Relaxed structures from a DFT study of HCHO adsorbed on Si-terminated NbSi2(10-12)

They can include metastable forms and reference structures, such as a clean host or a free molecule. Learned potentials proposed many of the starting structures, and made any amorphous part.

A slab (CH2Nb27OSi60), relaxed in rev-vdW-DF2 with the first 45 atoms held:
91
Lattice="14.3393 0 0 -4.658 10.7008 0 0 0 22.5" pbc="T T F"
Si 10.837 1.617 6
Si 6.56 2.243 6.037
Si -0.275 5.184 6
Si 9.787 5.81 6.037
Si 2.952 8.751 6
Si -1.325 9.377 6.037
Si 13.782 0.504 6.487
Si 2.67 4.071 6.487
Si 5.897 7.638 6.487
Nb 8.364 0.541 6.881
Si 4.105 1.081 6.863
Nb 11.592 4.108 6.881
Si 7.332 4.648 6.863
Nb 0.479 7.674 6.881
Si 10.559 8.215 6.863
Nb 0.284 2.986 7.313
Nb 3.511 6.553 7.313
Nb 6.738 10.12 7.313
Nb 1.702 0.082 7.744
Nb 4.929 3.648 7.744
Nb 8.156 7.215 7.744
Si 9.119 3.031 7.763
Si -1.993 6.598 7.763
Si 1.234 10.165 7.763
Si 12.238 1.901 8.138
Si 1.126 5.468 8.138
Si 4.353 9.035 8.138
Si 6.803 2.023 8.588
Si 2.526 2.649 8.626
Si 10.03 5.59 8.588
Si 5.753 6.216 8.626
Si -1.082 9.157 8.588
Si 8.981 9.783 8.626
Si 9.748 0.911 9.076
Si -1.364 4.478 9.076
Si 1.863 8.045 9.076
Nb 4.331 0.947 9.47
Si 0.071 1.487 9.451
Nb 7.558 4.514 9.47
Si 3.298 5.054 9.451
Nb 10.785 8.081 9.47
Si 6.525 8.621 9.451
Nb 10.589 3.393 9.901
Nb -0.523 6.96 9.901
Nb 2.704 10.526 9.901
Nb 12.009 0.488 10.308
Si 5.071 3.42 10.303
Nb 0.886 4.061 10.303
Si 8.33 6.999 10.336
Nb 4.131 7.625 10.338
Si -2.801 10.561 10.319
Si 8.24 2.291 10.699
Si 11.459 5.86 10.696
Si 0.339 9.434 10.709
Si 2.719 2.436 11.247
Si 12.823 3.056 11.166
Si 6.05 6.016 11.163
Si 1.732 6.616 11.169
Si 9.22 9.596 11.228
Si 4.957 10.187 11.181
Si 5.703 1.298 11.705
Si 8.929 4.869 11.684
Si -2.176 8.449 11.693
Nb 0.305 1.395 12.044
Nb 3.577 4.945 12.087
Nb 6.804 8.509 12.067
Si 10.437 1.934 12.234
Si -0.653 5.476 12.222
Si 2.548 9.057 12.198
Nb 3.35 0.197 12.397
Nb 6.545 3.713 12.365
Nb 9.782 7.372 12.458
Si 12.225 0.319 12.931
Nb 7.971 0.882 12.852
Si 1.177 3.836 12.934
Nb 11.17 4.486 12.87
Nb 0.076 8.022 12.866
Si 4.393 7.434 12.975
Si 4.179 2.573 13.202
Si -3.617 9.799 13.205
Si 12.888 2.716 13.576
Si 8.874 3.326 13.608
Si 6.144 5.889 13.578
Si 1.8 6.281 13.578
Si -2.211 6.891 13.606
O 8.073 7.648 13.639
Si 4.997 9.813 13.606
Si 1.031 10.429 13.614
C 7.416 6.893 14.661
H 8.135 6.239 15.182
H 6.934 7.584 15.374

A slab (CH2Nb27OSi60), relaxed in rev-vdW-DF2 with the first 45 atoms held:
91
Lattice="14.3393 0 0 -4.658 10.7008 0 0 0 22.5" pbc="T T F"
Si 10.837 1.617 6
Si 6.56 2.243 6.037
Si -0.275 5.184 6
Si 9.787 5.81 6.037
Si 2.952 8.751 6
Si -1.325 9.377 6.037
Si 13.782 0.504 6.487
Si 2.67 4.071 6.487
Si 5.897 7.638 6.487
Nb 8.364 0.541 6.881
Si 4.105 1.081 6.863
Nb 11.592 4.108 6.881
Si 7.332 4.648 6.863
Nb 0.479 7.674 6.881
Si 10.559 8.215 6.863
Nb 0.284 2.986 7.313
Nb 3.511 6.553 7.313
Nb 6.738 10.12 7.313
Nb 1.702 0.082 7.744
Nb 4.929 3.648 7.744
Nb 8.156 7.215 7.744
Si 9.119 3.031 7.763
Si -1.993 6.598 7.763
Si 1.234 10.165 7.763
Si 12.238 1.901 8.138
Si 1.126 5.468 8.138
Si 4.353 9.035 8.138
Si 6.803 2.023 8.588
Si 2.526 2.649 8.626
Si 10.03 5.59 8.588
Si 5.753 6.216 8.626
Si -1.082 9.157 8.588
Si 8.981 9.783 8.626
Si 9.748 0.911 9.076
Si -1.364 4.478 9.076
Si 1.863 8.045 9.076
Nb 4.331 0.947 9.47
Si 0.071 1.487 9.451
Nb 7.558 4.514 9.47
Si 3.298 5.054 9.451
Nb 10.785 8.081 9.47
Si 6.525 8.621 9.451
Nb 10.589 3.393 9.901
Nb -0.523 6.96 9.901
Nb 2.704 10.526 9.901
Si 5.094 3.427 10.316
Nb 0.902 4.068 10.301
Si 8.293 7.008 10.339
Nb 4.119 7.627 10.306
Si -2.802 10.553 10.316
Nb 12.003 0.489 10.376
Si 8.199 2.3 10.705
Si 11.45 5.864 10.716
Si 0.329 9.434 10.704
Si 12.85 3.073 11.146
Si 2.758 2.438 11.221
Si 1.72 6.623 11.153
Si 4.94 10.199 11.239
Si 5.954 5.997 11.253
Si 9.146 9.568 11.309
Si 5.701 1.321 11.715
Si 8.928 4.894 11.707
Si -2.195 8.462 11.717
Nb 0.369 1.428 12.008
Nb 3.527 4.95 12.038
Nb 6.706 8.469 12.042
Si 2.504 9.028 12.142
Si 10.372 1.925 12.152
Si -0.646 5.52 12.192
Nb 3.354 0.205 12.398
Nb 6.584 3.76 12.407
Nb 9.816 7.326 12.424
Nb 7.95 0.877 12.866
Si 1.199 3.944 12.921
Nb 11.196 4.457 12.874
Nb 0.064 8.03 12.861
Si 12.418 0.862 13.022
Si 4.316 7.403 12.951
Si 4.188 2.639 13.201
Si 7.416 6.168 13.225
Si -3.67 9.798 13.205
Si -1.049 3.146 13.582
Si 8.914 3.312 13.635
Si 1.89 6.407 13.576
Si -2.204 6.864 13.619
Si 1.025 10.424 13.617
Si 4.749 9.633 13.718
O 6.429 9.439 14.136
C 7.235 10.565 14.566
H 8.115 10.159 15.09
H 11.31 0.486 15.268

A slab (CH2Nb27OSi60), relaxed in rev-vdW-DF2 with the first 45 atoms held:
91
Lattice="14.3393 0 0 -4.658 10.7008 0 0 0 22.5" pbc="T T F"
Si 10.837 1.617 6
Si 6.56 2.243 6.037
Si -0.275 5.184 6
Si 9.787 5.81 6.037
Si 2.952 8.751 6
Si -1.325 9.377 6.037
Si 13.782 0.504 6.487
Si 2.67 4.071 6.487
Si 5.897 7.638 6.487
Nb 8.364 0.541 6.881
Si 4.105 1.081 6.863
Nb 11.592 4.108 6.881
Si 7.332 4.648 6.863
Nb 0.479 7.674 6.881
Si 10.559 8.215 6.863
Nb 0.284 2.986 7.313
Nb 3.511 6.553 7.313
Nb 6.738 10.12 7.313
Nb 1.702 0.082 7.744
Nb 4.929 3.648 7.744
Nb 8.156 7.215 7.744
Si 9.119 3.031 7.763
Si -1.993 6.598 7.763
Si 1.234 10.165 7.763
Si 12.238 1.901 8.138
Si 1.126 5.468 8.138
Si 4.353 9.035 8.138
Si 6.803 2.023 8.588
Si 2.526 2.649 8.626
Si 10.03 5.59 8.588
Si 5.753 6.216 8.626
Si -1.082 9.157 8.588
Si 8.981 9.783 8.626
Si 9.748 0.911 9.076
Si -1.364 4.478 9.076
Si 1.863 8.045 9.076
Nb 4.331 0.947 9.47
Si 0.071 1.487 9.451
Nb 7.558 4.514 9.47
Si 3.298 5.054 9.451
Nb 10.785 8.081 9.47
Si 6.525 8.621 9.451
Nb 10.589 3.393 9.901
Nb -0.523 6.96 9.901
Nb 2.704 10.526 9.901
Nb 12.006 0.481 10.312
Si 5.095 3.431 10.316
Nb 0.892 4.063 10.309
Si 8.3 7.004 10.333
Nb 4.115 7.643 10.329
Si -2.8 10.554 10.316
Si 8.203 2.308 10.704
Si 11.452 5.864 10.706
Si 0.33 9.435 10.708
Si 2.741 2.436 11.232
Si 12.833 3.058 11.174
Si 5.959 6.018 11.25
Si 1.722 6.626 11.164
Si 9.21 9.556 11.229
Si 4.951 10.211 11.262
Si 5.694 1.334 11.706
Si 8.922 4.899 11.709
Si -2.175 8.459 11.707
Nb 0.346 1.396 12.028
Nb 3.533 4.956 12.049
Nb 6.774 8.534 12.028
Si 2.494 9.021 12.141
Si 10.39 1.916 12.226
Si -0.651 5.495 12.199
Nb 3.348 0.205 12.405
Nb 6.576 3.784 12.407
Nb 9.834 7.321 12.403
Nb 7.927 0.892 12.844
Si 12.377 0.661 12.915
Si 1.168 3.878 12.932
Nb 11.188 4.474 12.87
Nb 0.08 8.022 12.867
Si 4.383 7.382 12.973
Si 4.183 2.644 13.2
Si 7.415 6.219 13.218
Si -3.66 9.766 13.209
Si -1.174 3.001 13.613
Si 8.902 3.319 13.624
Si 1.798 6.291 13.579
Si -2.196 6.869 13.616
Si 1.016 10.434 13.605
Si 4.686 9.619 13.745
O 7.345 9.91 13.788
C 6.299 9.828 14.808
H 10.973 0.037 15.428
H 6.528 8.947 15.428
